Relaxed point defects in ZnSnSbAs (Cc)

Each is one defect in a periodic cell, named by the atoms that it adds and removes. Nearby atoms may have rearranged, and its site needn't be the most stable one. Unless it was free, the lattice is the bulk crystal's, which may come from another functional.

Mo in place of one Zn atom (As12MoSb12Sn12Zn11, charge +2, atomic moments summing to 1.8 μB), relaxed in HSE06:
48
Lattice="-4.2725 -8.5743 6.0635 4.2725 -8.5743 -6.0635 8.5898 -4.2871 6.062" pbc="T T T"
Sb 4.326 -9.57 -4.551
Sn 6.697 -9.559 -2.998
Sn 2.292 -5.3 -3.007
Sb 6.453 -11.901 -1.521
As 2.38 -11.695 -1.545
Sb 2.148 -7.609 -1.476
Sn 0.214 -11.818 -0.077
Mo -0.003 -15.927 0.023
Zn 4.313 -11.661 0.002
Sn 4.507 -7.587 0.013
Sn 0.189 -3.347 -0.049
Sn 8.757 -11.862 0.066
As 0.198 -13.961 1.508
As 8.77 -14.029 1.514
Sb 4.315 -13.82 1.5
As 4.49 -9.732 1.501
Sb 0.009 -9.534 1.532
Sb 8.563 -9.526 1.533
As 0.203 -5.448 1.538
Sb 4.298 -5.26 1.523
Zn 6.48 -18.288 3.017
Zn 2.211 -14.069 3.037
Zn 10.687 -14.014 3.046
Sn 6.641 -13.845 3.037
Zn 6.412 -9.779 3.043
Sn 2.364 -9.58 3.022
Zn 2.165 -5.484 3.037
Sn 6.658 -5.328 3.011
Sn -1.967 -5.249 3.002
Sb 6.43 -16.168 4.548
As 2.356 -15.991 4.539
Sb 2.142 -11.904 4.529
As 6.638 -11.709 4.541
As 2.348 -7.435 4.515
As 6.648 -20.294 4.553
As -1.919 -11.72 4.55
Sb -2.105 -7.621 4.566
Sb 6.419 -7.619 4.555
Sn 4.495 -11.889 6.033
Zn 4.297 -15.964 6.072
Zn 0.027 -11.696 6.073
Zn 8.567 -11.662 6.071
Sn 0.274 -7.599 6.109
Zn 4.276 -7.377 6.062
Sb 4.305 -9.557 7.538
As 4.502 -14.016 7.557
As 0.24 -9.759 7.573
Zn 6.432 -14.126 9.055

Mo in place of one Zn atom (As12MoSb12Sn12Zn11, charge +1, atomic moments summing to 0.9 μB), relaxed in HSE06:
48
Lattice="-4.2725 -8.5743 6.0635 4.2725 -8.5743 -6.0635 8.5898 -4.2871 6.062" pbc="T T T"
Sb 4.294 -9.516 -4.532
Sn 6.671 -9.563 -3.002
Sn 2.307 -5.322 -3.005
Sb 6.433 -11.905 -1.519
As 2.363 -11.719 -1.534
Sb 2.145 -7.63 -1.472
Mo 0.016 -15.956 -0.002
Sn 0.218 -11.883 -0.026
Sn 8.76 -11.879 0.04
Zn 4.298 -11.674 0.008
Sn 4.502 -7.596 0.02
Sn 0.218 -3.316 0.004
As 0.203 -14.06 1.513
As 8.758 -14.034 1.52
Sb 4.315 -13.839 1.506
As 4.489 -9.741 1.512
Sb 0.009 -9.557 1.522
Sb 8.566 -9.556 1.543
As 0.202 -5.465 1.531
Sb 4.301 -5.267 1.533
Zn 6.458 -18.288 3.036
Zn 2.205 -14.079 3.04
Sn 6.638 -13.853 3.048
Sn 2.357 -9.582 3.028
Zn 2.156 -5.499 3.042
Sn -1.953 -5.278 3.014
Sn 6.657 -5.316 3.037
Zn 10.678 -14.047 3.052
Zn 6.414 -9.766 3.058
Sb 2.148 -11.912 4.536
As -1.917 -11.743 4.548
As 6.634 -11.711 4.548
As 2.371 -7.443 4.53
As 6.663 -20.28 4.562
Sb 6.438 -16.167 4.569
As 2.359 -16.001 4.553
Sb -2.113 -7.643 4.554
Sb 6.451 -7.616 4.578
Zn 4.297 -15.986 6.089
Sn 4.496 -11.898 6.052
Zn 0.027 -11.699 6.077
Zn 8.568 -11.677 6.078
Sn 0.263 -7.608 6.083
Zn 4.3 -7.396 6.075
As 4.498 -14.03 7.571
As 0.232 -9.754 7.579
Sb 4.304 -9.568 7.563
Zn 6.446 -14.14 9.064

Mo in place of one Zn atom (As12MoSb12Sn12Zn11), relaxed in HSE06:
48
Lattice="-4.2725 -8.5743 6.0635 4.2725 -8.5743 -6.0635 8.5898 -4.2871 6.062" pbc="T T T"
Sb 4.267 -9.492 -4.546
Sn 6.636 -9.573 -3.02
Sn 2.349 -5.281 -3.028
As 2.364 -11.712 -1.553
Sb 6.442 -11.899 -1.503
Sb 2.131 -7.595 -1.495
Mo 0.008 -15.958 -0.01
Sn 0.231 -11.891 -0.03
Sn 8.78 -11.862 0.03
Zn 4.289 -11.67 0.004
Sn 4.487 -7.586 0.001
Sn 0.216 -3.289 0.008
As 0.228 -14.08 1.477
As 8.769 -14.022 1.514
Sb 4.311 -13.833 1.511
As 4.483 -9.728 1.505
Sb 0.006 -9.549 1.498
Sb 8.58 -9.547 1.544
As 0.213 -5.441 1.519
Sb 4.298 -5.26 1.517
Zn 6.458 -18.287 3.018
Zn 2.186 -14.075 3.037
Sn 6.644 -13.846 3.039
Zn 6.421 -9.751 3.045
Sn 2.346 -9.573 3.021
Zn 2.16 -5.483 3.041
Sn -1.931 -5.291 3.014
Sn 6.649 -5.277 3.034
Zn 10.692 -14.032 3.053
As 2.352 -16.004 4.544
Sb 2.146 -11.904 4.535
As -1.926 -11.718 4.539
As 6.632 -11.7 4.539
As 2.369 -7.434 4.529
As 6.672 -20.246 4.551
Sb 6.446 -16.163 4.559
Sb -2.14 -7.637 4.561
Sb 6.458 -7.598 4.558
Zn 4.295 -15.988 6.074
Sn 4.496 -11.887 6.052
Zn 0.016 -11.675 6.073
Zn 8.574 -11.653 6.074
Sn 0.243 -7.598 6.068
Zn 4.314 -7.384 6.06
As 4.493 -14.028 7.561
As 0.225 -9.734 7.58
Sb 4.319 -9.55 7.558
Zn 6.452 -14.101 9.061

Mo in place of one Zn atom (As12MoSb12Sn12Zn11, charge -1, atomic moments summing to 0.7 μB), relaxed in HSE06:
48
Lattice="-4.2725 -8.5743 6.0635 4.2725 -8.5743 -6.0635 8.5898 -4.2871 6.062" pbc="T T T"
Sb 4.242 -9.406 -4.545
Sn 6.608 -9.57 -3.03
Sn 2.405 -5.293 -3.028
Sb 6.438 -11.893 -1.495
As 2.357 -11.723 -1.538
Sb 2.112 -7.608 -1.495
Sn 0.251 -11.945 0.032
Sn 8.798 -11.869 0.004
Zn 4.285 -11.68 0.013
Sn 4.47 -7.595 -0.008
Zn -0.013 -7.358 0.024
Sn 0.23 -3.248 0.051
As 0.329 -14.16 1.54
As 8.784 -14.023 1.51
Sb 4.318 -13.845 1.526
As 4.487 -9.728 1.513
Sb 0.003 -9.553 1.501
Sb 8.62 -9.565 1.547
As 0.208 -5.435 1.528
Sb 4.28 -5.265 1.495
Zn 6.441 -18.255 2.971
Sn 6.662 -13.857 3.041
Zn -2.129 -9.797 3.022
Zn 6.444 -9.74 3.037
Sn 2.345 -9.551 3.027
Zn 2.156 -5.473 3.047
Sn -1.929 -5.322 3.048
Sn 6.64 -5.283 2.997
Zn 10.699 -14.05 3.062
Zn 2.237 -14.045 3.113
As -1.937 -11.718 4.54
As 6.639 -11.698 4.535
As 2.369 -7.42 4.541
Sb 6.474 -16.173 4.574
As 2.356 -16.016 4.567
Sb 2.151 -11.863 4.571
Sb -2.243 -7.662 4.602
Sb 6.489 -7.585 4.556
Mo 8.494 -20.204 6.04
Sn 0.192 -7.583 6.026
Zn 4.335 -7.381 6.047
Zn 4.312 -16.003 6.079
Sn 4.509 -11.874 6.062
Zn -0.004 -11.653 6.08
As 4.51 -14.029 7.554
As 0.199 -9.698 7.565
Sb 4.337 -9.536 7.557
As 2.359 -11.665 10.512

Mo in place of one Zn atom (As12MoSb12Sn12Zn11, charge +4), loosely relaxed in HSE06:
48
Lattice="-4.2725 -8.5743 6.0635 4.2725 -8.5743 -6.0635 8.5898 -4.2871 6.062" pbc="T T T"
Sb 4.343 -9.487 -4.597
Sn 6.72 -9.53 -2.985
Sn 2.271 -5.29 -2.989
Sb 6.437 -11.892 -1.528
As 2.386 -11.678 -1.525
Sb 2.176 -7.609 -1.466
Sn 0.21 -11.8 -0.052
Mo 0.02 -15.919 0.032
Zn 4.309 -11.642 0.028
Sn 4.536 -7.583 0.008
Sn 0.135 -3.382 -0.049
Sn 8.736 -11.842 0.06
As 0.167 -13.974 1.502
As 8.778 -14.041 1.477
Sb 4.308 -13.81 1.501
As 4.497 -9.706 1.523
Sb 8.566 -9.506 1.536
As 0.198 -5.471 1.524
Sb 4.279 -5.24 1.505
Sb 0.001 -9.518 1.566
Sn 6.658 -5.36 2.93
Zn 6.478 -18.319 3.027
Zn 2.199 -14.072 3.021
Sn 6.648 -13.886 3.019
Zn 6.422 -9.86 3.026
Sn 2.36 -9.575 3.023
Zn 2.152 -5.466 3.012
Sn -1.982 -5.228 3.006
Zn 10.637 -14.03 3.056
Sb 6.444 -16.206 4.548
As 2.387 -15.966 4.544
Sb 2.13 -11.91 4.51
As 6.649 -11.754 4.539
Sb 6.396 -7.62 4.537
As 2.347 -7.411 4.491
As -1.946 -11.697 4.593
Sb -2.117 -7.578 4.654
Sn 4.486 -11.895 6.008
Zn 4.24 -7.394 6.034
Zn 4.311 -15.945 6.08
Zn 0.028 -11.68 6.054
Zn 8.562 -11.696 6.068
Sn 0.329 -7.593 6.127
As 4.535 -13.998 7.547
Sb 4.29 -9.569 7.524
As 0.258 -9.768 7.567
Zn 6.421 -14.119 9.078
As 2.475 -11.794 10.69

Mo in place of one Zn atom (As12MoSb12Sn12Zn11, charge -2, atomic moments summing to 1.4 μB), relaxed in HSE06:
48
Lattice="-4.2725 -8.5743 6.0635 4.2725 -8.5743 -6.0635 8.5898 -4.2871 6.062" pbc="T T T"
Sb 4.159 -9.362 -4.51
Sn 6.556 -9.573 -3.034
Sn 2.481 -5.271 -3.033
Sb 6.37 -11.905 -1.493
As 2.337 -11.743 -1.546
Sb 2.1 -7.592 -1.504
Sn 0.25 -11.998 0.033
Sn 8.759 -11.876 -0.026
Zn 4.242 -11.679 0.026
Sn 4.449 -7.591 -0.004
Sn 0.219 -3.2 0.093
As 0.385 -14.249 1.475
As 8.783 -14.024 1.498
Sb 4.306 -13.852 1.534
As 4.493 -9.726 1.519
Sb 0.028 -9.569 1.459
Sb 8.667 -9.589 1.55
As 0.232 -5.429 1.487
Sb 4.287 -5.25 1.498
Zn 6.436 -18.266 2.973
Sn 6.663 -13.868 3.035
Zn -2.092 -9.817 2.989
Zn 6.481 -9.73 3.018
Sn 2.347 -9.551 3.026
Zn 2.156 -5.467 3.033
Sn -1.894 -5.332 3.034
Sn 6.652 -5.257 3.016
Zn 2.219 -14.057 3.117
Zn 10.659 -14.051 3.099
As 6.621 -20.219 4.489
As 6.628 -11.698 4.521
Sb -2.172 -7.688 4.539
As 2.388 -7.415 4.534
Sb 6.465 -16.181 4.579
As 2.345 -16.024 4.585
Sb 2.128 -11.861 4.574
As -1.972 -11.692 4.551
Sb 6.503 -7.581 4.551
Mo 8.562 -20.253 5.971
Sn 0.209 -7.586 6.022
Zn 4.35 -7.391 6.042
Zn 4.3 -16.017 6.095
Sn 4.498 -11.875 6.056
Zn -0.042 -11.627 6.08
Zn 8.564 -11.643 6.071
As 4.516 -14.027 7.552
As 0.181 -9.689 7.582
Sb 4.344 -9.543 7.566

Mo in place of one Zn atom (As12MoSb12Sn12Zn11, charge -4), relaxed in HSE06:
48
Lattice="-4.2725 -8.5743 6.0635 4.2725 -8.5743 -6.0635 8.5898 -4.2871 6.062" pbc="T T T"
Sb 4.094 -9.106 -4.578
Sn 6.461 -9.551 -3.061
Sn 2.313 -5.335 -2.848
As 2.398 -11.729 -1.65
Sb 6.365 -11.892 -1.518
Sb 2.064 -7.705 -1.406
Sn 8.864 -11.833 -0.132
Zn 4.221 -11.641 0.025
Sn 4.452 -7.6 0.042
Mo 0.161 -15.551 0.094
Zn -0.076 -7.642 0.163
Sn 0.262 -3.127 0.171
Sb 0.029 -10.011 1.244
As 0.323 -5.525 1.344
As 8.731 -13.972 1.455
Sb 4.254 -13.831 1.528
As 4.457 -9.727 1.579
Sb 8.625 -9.603 1.578
Sb 4.305 -5.265 1.557
As 0.261 -13.842 1.9
Zn -1.989 -9.783 2.908
Sn 2.195 -9.576 2.947
Sn -1.74 -5.319 2.933
Zn 6.35 -18.13 2.975
Zn 10.65 -14.048 3.003
Sn 6.627 -13.772 3.017
Zn 2.116 -5.507 3.037
Zn 6.452 -9.667 3.081
Sn 6.656 -5.065 3.134
Zn 2.278 -14.11 3.255
As -1.984 -11.642 4.548
Sb -2.204 -7.638 4.48
As 2.362 -7.465 4.535
As 6.945 -19.92 4.608
Sb 6.414 -16.046 4.584
Sb 2.162 -11.845 4.611
As 6.645 -11.646 4.567
Sb 6.554 -7.487 4.568
As 2.384 -16.093 4.673
Sn 8.853 -17.173 5.482
Sn 0.168 -7.585 6.009
Zn 4.366 -7.397 6.027
Sn 4.51 -11.834 6.111
Zn -0.05 -11.688 6.077
Zn 4.323 -15.983 6.208
As 4.496 -13.977 7.62
As 0.116 -9.708 7.57
Sb 4.369 -9.498 7.621

Mo in place of one Zn atom (As12MoSb12Sn12Zn11, charge -3, atomic moments summing to 0.8 μB), relaxed in HSE06:
48
Lattice="-4.2725 -8.5743 6.0635 4.2725 -8.5743 -6.0635 8.5898 -4.2871 6.062" pbc="T T T"
Sb 4.146 -9.308 -4.561
Sn 6.525 -9.539 -3.037
Sn 2.345 -5.313 -2.899
Sb 6.398 -11.86 -1.466
As 2.339 -11.765 -1.55
Sb 2.076 -7.664 -1.426
Sn 8.866 -11.839 -0.068
Sn 4.45 -7.593 0.038
Mo 0.084 -15.684 0.067
Zn 4.225 -11.645 0.06
Sn 0.244 -3.164 0.055
Zn -0.044 -7.527 0.167
Sb 0.045 -9.893 1.25
As 0.328 -5.432 1.406
As 8.761 -13.981 1.497
Sb 4.31 -5.247 1.537
Sb 4.292 -13.828 1.552
As 4.45 -9.709 1.581
Sb 8.619 -9.589 1.585
As 0.285 -13.897 1.821
Zn -1.979 -9.749 2.893
Zn 6.333 -18.141 2.973
Sn 6.652 -13.782 3.047
Sn 2.197 -9.517 2.956
Sn -1.762 -5.295 2.954
Zn 10.667 -14.081 3.073
Zn 6.439 -9.694 3.076
Zn 2.163 -5.446 3.069
Sn 6.654 -5.128 3.086
Zn 2.276 -14.053 3.231
As 6.855 -20.021 4.536
As -1.949 -11.635 4.52
Sb -2.216 -7.625 4.498
As 2.369 -7.42 4.546
Sb 6.407 -16.067 4.598
As 2.362 -16.044 4.648
Sb 2.167 -11.801 4.593
As 6.653 -11.646 4.58
Sb 6.493 -7.508 4.56
Sn 8.789 -17.325 5.421
Sn 0.172 -7.56 6.008
Sn 4.507 -11.833 6.102
Zn -0.026 -11.671 6.064
Zn 4.335 -7.39 6.069
Zn 4.292 -15.988 6.184
As 0.127 -9.695 7.547
As 4.504 -13.986 7.602
Sb 4.362 -9.509 7.632

V in place of one Sn atom (As12Sb12Sn11VZn12, charge +1), loosely relaxed in r2SCAN+rVV10:
48
Lattice="-4.2725 -8.5743 6.0635 4.2725 -8.5743 -6.0635 8.5898 -4.2871 6.062" pbc="T T T"
Sb 4.247 -9.532 -4.523
Sn 6.625 -9.571 -3.021
V 2.406 -5.211 -3.011
Sb 2.18 -7.461 -1.69
Sb 6.429 -11.905 -1.487
As 2.337 -11.709 -1.501
Zn -0.014 -15.935 0.037
Sn 0.182 -11.877 0.025
Sn 8.789 -11.883 0.027
Zn 4.28 -11.665 0.004
Sn 4.495 -7.555 -0.031
Sn 0.208 -3.299 -0.019
As 8.761 -14.043 1.531
Sb 4.242 -13.823 1.512
As 4.516 -9.722 1.464
Sb 0.051 -9.496 1.503
As 0.232 -5.463 1.488
Sb 4.298 -5.222 1.508
As 0.06 -14.008 1.649
Sb 8.801 -9.577 1.696
Zn 6.411 -18.361 3.026
Zn 10.682 -14.085 3.042
Sn 6.604 -13.864 3.04
Zn -2.09 -9.776 3.004
Zn 6.433 -9.723 3.004
Sn 2.401 -9.554 3.041
Zn 2.161 -5.479 3.023
Sn -1.929 -5.279 3.005
Sn 6.657 -5.255 3.035
Zn 2.131 -14.074 3.068
As -1.943 -11.8 4.434
As 6.665 -11.683 4.497
Sb 6.429 -7.6 4.546
As 2.362 -7.395 4.54
As 6.649 -20.259 4.56
Sb 6.412 -16.218 4.562
As 2.406 -16.006 4.567
Sb 2.156 -11.898 4.555
Sb -2.164 -7.625 4.562
Zn -0.023 -11.66 6.035
Zn 8.62 -11.668 6.003
Zn 4.31 -15.96 6.123
Sn 4.532 -11.871 6.051
Sn 0.213 -7.594 6.061
Zn 4.28 -7.384 6.066
As 4.538 -14.019 7.585
As 0.206 -9.759 7.557
Sb 4.288 -9.535 7.58

V in place of one Sn atom (As12Sb12Sn11VZn12, charge -1, atomic moments summing to 1.8 μB), loosely relaxed in r2SCAN+rVV10:
48
Lattice="-4.2725 -8.5743 6.0635 4.2725 -8.5743 -6.0635 8.5898 -4.2871 6.062" pbc="T T T"
Sb 4.258 -9.538 -4.543
Sn 6.619 -9.552 -3.016
V 2.413 -5.204 -3.025
Sb 2.165 -7.502 -1.647
Sb 6.429 -11.903 -1.496
As 2.349 -11.682 -1.529
Zn 0.057 -7.397 -0.057
Zn 0.01 -15.935 0.024
Sn 0.218 -11.912 0.015
Sn 8.776 -11.839 0.047
Zn 4.279 -11.663 0.005
Sn 4.45 -7.594 -0.038
Sn 0.254 -3.293 -0.026
As 8.775 -14.037 1.506
Sb 4.266 -13.821 1.525
As 4.502 -9.733 1.498
Sb 0.012 -9.525 1.491
As 0.223 -5.466 1.482
Sb 4.295 -5.244 1.502
As 0.115 -14.022 1.568
Sb 8.702 -9.541 1.633
Zn 2.1 -14.069 3.019
Zn 10.696 -14.031 3.05
Sn 6.637 -13.851 3.039
Zn -2.11 -9.807 3.023
Zn 6.454 -9.744 2.993
Sn 2.362 -9.565 3.032
Zn 2.151 -5.472 3.021
Sn -1.91 -5.271 3.023
Sn 6.642 -5.266 3.043
Zn 6.432 -18.334 3.059
As -1.901 -11.765 4.485
As 6.658 -11.678 4.523
Sb -2.148 -7.635 4.538
As 2.358 -7.402 4.534
As 6.644 -20.267 4.562
Sb 6.421 -16.182 4.585
As 2.371 -15.974 4.557
Sb 2.151 -11.906 4.564
Sb 6.444 -7.617 4.559
Zn 4.267 -16.006 6.126
Sn 4.524 -11.881 6.066
Zn -0.021 -11.642 6.059
Sn 0.211 -7.592 6.067
Zn 4.29 -7.384 6.061
As 4.515 -14.033 7.582
As 0.226 -9.745 7.587
Sb 4.301 -9.533 7.59

V in place of one Sn atom (As12Sb12Sn11VZn12, charge -3, atomic moments summing to 3 μB), loosely relaxed in r2SCAN+rVV10:
48
Lattice="-4.2725 -8.5743 6.0635 4.2725 -8.5743 -6.0635 8.5898 -4.2871 6.062" pbc="T T T"
Sb 4.258 -9.488 -4.548
V 2.505 -5.19 -3.131
Zn 2.121 -9.664 -2.991
Sn 6.598 -9.539 -2.998
Sb 2.08 -7.407 -1.671
As 2.393 -11.657 -1.578
Sb 6.423 -11.91 -1.496
Zn 0.069 -15.935 -0.035
Sn 0.257 -11.923 -0.023
Sn 8.783 -11.789 0.046
Zn 4.273 -11.662 0.01
Sn 4.359 -7.604 -0.047
Zn 0.048 -7.41 -0.041
Sn 0.287 -3.271 -0.004
As 0.213 -14.046 1.471
As 8.8 -14.016 1.492
As 4.489 -9.749 1.512
Sb -0.001 -9.556 1.473
As 0.231 -5.469 1.473
Sb 4.293 -5.238 1.512
Sb 4.257 -13.802 1.557
Sb 8.699 -9.521 1.669
Zn 2.076 -14.076 3.033
Sn 6.652 -13.852 3.029
Zn -2.093 -9.904 3.03
Zn 6.449 -9.772 2.981
Sn 2.341 -9.59 3.045
Zn 2.147 -5.475 3.025
Sn -1.882 -5.273 3.025
Zn 6.446 -18.313 3.078
Sn 6.629 -5.282 3.06
As -1.887 -11.85 4.492
As 6.644 -11.689 4.543
Sb -2.1 -7.675 4.484
As 2.356 -7.402 4.544
As 6.67 -20.264 4.556
Sb 6.398 -16.168 4.605
As 2.323 -15.967 4.573
Sb 2.095 -11.932 4.601
Sb 6.46 -7.642 4.574
Zn 4.217 -16.023 6.14
Sn 4.491 -11.901 6.07
Zn -0.078 -11.618 6.106
Sn 0.207 -7.571 6.091
Zn 4.301 -7.375 6.059
As 4.507 -14.05 7.599
As 0.229 -9.72 7.619
Sb 4.309 -9.535 7.592

V in place of one Sn atom (As12Sb12Sn11VZn12, charge -2, atomic moments summing to 2.4 μB), loosely relaxed in r2SCAN+rVV10:
48
Lattice="-4.2725 -8.5743 6.0635 4.2725 -8.5743 -6.0635 8.5898 -4.2871 6.062" pbc="T T T"
Sb 4.236 -9.498 -4.525
V 2.543 -5.162 -3.11
Zn 2.103 -9.66 -2.97
Sn 6.606 -9.544 -3.017
Sb 2.091 -7.397 -1.651
As 2.36 -11.656 -1.557
Sb 6.429 -11.898 -1.492
Sn 4.383 -7.593 -0.062
Zn 0.046 -15.966 -0.032
Sn 0.239 -11.912 0
Zn 4.267 -11.656 0.002
Zn 0.046 -7.407 -0.035
Sn 0.255 -3.267 0.016
Sn 8.775 -11.802 0.062
As 0.224 -14.059 1.452
As 8.794 -14.026 1.499
Sb 4.284 -13.816 1.528
As 4.484 -9.725 1.5
Sb -0.018 -9.548 1.494
As 0.208 -5.464 1.49
Sb 4.294 -5.248 1.508
Sb 8.721 -9.538 1.692
Zn 2.112 -14.074 3.011
Sn 6.657 -13.858 3.036
Zn -2.116 -9.889 3.042
Zn 6.455 -9.763 2.973
Sn 2.34 -9.568 3.027
Zn 2.14 -5.473 3.022
Sn -1.901 -5.271 3.042
Zn 6.451 -18.32 3.072
Sn 6.637 -5.282 3.053
As -1.93 -11.825 4.518
As 6.652 -11.685 4.529
Sb -2.119 -7.668 4.491
As 2.356 -7.407 4.542
As 6.644 -20.273 4.553
Sb 6.411 -16.176 4.605
As 2.345 -15.974 4.571
Sb 2.129 -11.91 4.572
Sb 6.456 -7.636 4.567
Sn 4.514 -11.897 6.067
Zn -0.048 -11.636 6.071
Sn 0.201 -7.594 6.068
Zn 4.304 -7.38 6.057
Zn 4.233 -16.04 6.151
As 4.507 -14.05 7.588
As 0.231 -9.74 7.603
Sb 4.312 -9.536 7.589

V in place of one Sn atom (As12Sb12Sn11VZn12, atomic moments summing to 1.1 μB), loosely relaxed in r2SCAN+rVV10:
48
Lattice="-4.2725 -8.5743 6.0635 4.2725 -8.5743 -6.0635 8.5898 -4.2871 6.062" pbc="T T T"
Sb 4.258 -9.526 -4.526
Sn 6.629 -9.556 -3.016
V 2.417 -5.2 -3.018
Sb 2.184 -7.469 -1.664
Sb 6.432 -11.902 -1.492
As 2.351 -11.694 -1.523
Zn 0.05 -7.389 -0.059
Zn 0.001 -15.933 0.024
Sn 0.206 -11.884 0.01
Sn 8.782 -11.862 0.038
Zn 4.284 -11.66 0.003
Sn 4.477 -7.571 -0.038
Sn 0.23 -3.288 -0.018
As 8.771 -14.047 1.511
Sb 4.25 -13.816 1.52
As 4.519 -9.723 1.48
Sb 0.039 -9.506 1.497
As 0.236 -5.463 1.479
Sb 4.297 -5.233 1.506
As 0.083 -13.998 1.583
Sb 8.765 -9.554 1.634
Zn 6.422 -18.346 3.041
Zn 2.101 -14.071 3.034
Zn 10.688 -14.059 3.039
Sn 6.624 -13.853 3.032
Zn -2.091 -9.805 3.013
Zn 6.455 -9.722 2.993
Sn 2.388 -9.557 3.036
Zn 2.157 -5.467 3.024
Sn -1.915 -5.275 3.004
Sn 6.654 -5.258 3.034
As -1.919 -11.786 4.485
As 6.676 -11.677 4.503
Sb -2.15 -7.633 4.543
Sb 6.443 -7.605 4.549
As 2.363 -7.394 4.534
As 6.647 -20.261 4.558
Sb 6.421 -16.195 4.568
As 2.391 -15.979 4.556
Sb 2.153 -11.901 4.556
Sn 4.534 -11.886 6.048
Zn 4.291 -15.985 6.117
Zn -0.015 -11.647 6.056
Sn 0.215 -7.588 6.063
Zn 4.289 -7.397 6.057
As 4.534 -14.031 7.58
As 0.219 -9.745 7.573
Sb 4.295 -9.543 7.579

V in place of one Sn atom (As12Sb12Sn11VZn12, atomic moments summing to 1.2 μB), relaxed in HSE06:
48
Lattice="-4.2725 -8.5743 6.0635 4.2725 -8.5743 -6.0635 8.5898 -4.2871 6.062" pbc="T T T"
Sb 4.268 -9.545 -4.53
Sn 6.624 -9.567 -3.017
V 2.425 -5.195 -3.02
Sb 2.189 -7.449 -1.654
Sb 6.439 -11.884 -1.492
As 2.336 -11.71 -1.524
Zn 0.052 -7.387 -0.058
Zn 0.003 -15.951 0.02
Sn 0.201 -11.873 0.004
Sn 8.789 -11.855 0.037
Zn 4.286 -11.665 0.01
Sn 4.48 -7.572 -0.037
Sn 0.222 -3.283 -0.013
As 8.756 -14.025 1.51
Sb 4.257 -13.841 1.509
As 4.51 -9.703 1.488
Sb 0.042 -9.526 1.488
As 0.215 -5.439 1.483
Sb 4.309 -5.256 1.497
As 0.076 -13.987 1.559
Sb 8.786 -9.571 1.632
Zn 6.431 -18.331 3.048
Zn 2.102 -14.059 3.039
Zn 10.692 -14.049 3.037
Sn 6.621 -13.858 3.036
Zn -2.089 -9.797 3.01
Zn 6.474 -9.712 3
Sn 2.38 -9.562 3.032
Zn 2.164 -5.455 3.024
Sn -1.919 -5.29 3.012
Sn 6.654 -5.271 3.036
As 2.372 -15.998 4.549
As -1.936 -11.794 4.498
As 6.66 -11.691 4.505
Sb -2.137 -7.619 4.548
As 2.353 -7.411 4.528
As 6.635 -20.281 4.55
Sb 6.431 -16.172 4.574
Sb 2.161 -11.881 4.556
Sb 6.452 -7.588 4.555
Zn 4.291 -15.998 6.119
Sn 4.532 -11.879 6.051
Zn -0.005 -11.655 6.062
Sn 0.216 -7.591 6.056
Zn 4.293 -7.404 6.065
As 4.519 -14.017 7.576
As 0.208 -9.725 7.577
Sb 4.308 -9.564 7.576

V in place of one Sn atom (As12Sb12Sn11VZn12, charge -1, atomic moments summing to 1.9 μB), relaxed in HSE06:
48
Lattice="-4.2725 -8.5743 6.0635 4.2725 -8.5743 -6.0635 8.5898 -4.2871 6.062" pbc="T T T"
Sb 4.265 -9.549 -4.54
Sn 6.615 -9.56 -3.019
V 2.412 -5.203 -3.021
Sb 2.175 -7.483 -1.639
Sb 6.431 -11.887 -1.502
As 2.336 -11.704 -1.535
Zn 0.068 -7.407 -0.055
Zn 0.015 -15.937 0.026
Sn 0.216 -11.901 0.014
Sn 8.773 -11.829 0.04
Zn 4.28 -11.67 0.011
Sn 4.451 -7.596 -0.039
Sn 0.249 -3.28 -0.022
As 8.767 -14.011 1.505
Sb 4.28 -13.845 1.52
As 4.488 -9.714 1.507
Sb 0.013 -9.549 1.492
As 0.207 -5.444 1.474
Sb 4.302 -5.27 1.491
As 0.117 -13.997 1.553
Sb 8.715 -9.564 1.629
Zn 2.105 -14.059 3.02
Sn 6.639 -13.857 3.041
Zn -2.112 -9.805 3.028
Zn 6.471 -9.734 2.991
Sn 2.35 -9.571 3.027
Zn 2.154 -5.461 3.017
Sn -1.908 -5.285 3.026
Sn 6.64 -5.278 3.042
Zn 6.437 -18.32 3.069
Zn 10.702 -14.017 3.059
As 2.355 -15.992 4.55
As -1.921 -11.768 4.505
As 6.652 -11.692 4.522
Sb -2.136 -7.622 4.537
As 2.353 -7.418 4.528
As 6.634 -20.286 4.557
Sb 6.429 -16.162 4.594
Sb 2.15 -11.887 4.562
Sb 6.456 -7.601 4.563
Zn 4.265 -16.026 6.132
Sn 4.52 -11.88 6.058
Zn -0.019 -11.647 6.069
Sn 0.215 -7.593 6.059
Zn 4.298 -7.39 6.07
As 4.503 -14.022 7.577
As 0.215 -9.721 7.591
Sb 4.312 -9.557 7.588

V in place of one Sn atom (As12Sb12Sn11VZn12, charge -2, atomic moments summing to 2.5 μB), relaxed in HSE06:
48
Lattice="-4.2725 -8.5743 6.0635 4.2725 -8.5743 -6.0635 8.5898 -4.2871 6.062" pbc="T T T"
Sb 4.255 -9.515 -4.527
V 2.552 -5.16 -3.102
Zn 2.112 -9.646 -2.967
Sn 6.604 -9.548 -3.01
As 2.351 -11.673 -1.567
Sb 2.112 -7.402 -1.635
Sb 6.429 -11.883 -1.499
Sn 4.39 -7.6 -0.06
Zn 0.058 -15.978 -0.047
Sn 0.249 -11.913 -0.008
Zn 4.27 -11.662 0.008
Zn 0.058 -7.415 -0.034
Sn 0.233 -3.26 0.019
Sn 8.765 -11.791 0.055
As 0.245 -14.049 1.425
As 8.783 -13.997 1.5
Sb 4.306 -13.84 1.521
As 4.467 -9.707 1.511
Sb -0.012 -9.573 1.496
As 0.193 -5.442 1.488
Sb 4.296 -5.279 1.492
Sb 8.731 -9.562 1.683
Zn 2.126 -14.062 3.008
Sn 6.657 -13.864 3.041
Zn 6.469 -9.748 2.971
Sn 2.331 -9.581 3.032
Zn 2.146 -5.461 3.021
Sn -1.91 -5.273 3.035
Sn 6.625 -5.288 3.045
Zn 6.446 -18.31 3.076
Zn -2.119 -9.882 3.056
As 6.639 -11.696 4.53
Sb -2.093 -7.648 4.485
As 2.353 -7.423 4.534
As 6.626 -20.29 4.551
Sb 6.427 -16.162 4.612
As 2.33 -15.985 4.563
Sb 2.124 -11.895 4.573
As -1.968 -11.812 4.554
Sb 6.459 -7.612 4.568
Sn 4.502 -11.897 6.061
Zn -0.058 -11.638 6.082
Sn 0.216 -7.592 6.064
Zn 4.308 -7.383 6.069
Zn 4.235 -16.06 6.156
As 4.494 -14.038 7.586
As 0.21 -9.712 7.606
Sb 4.315 -9.562 7.585
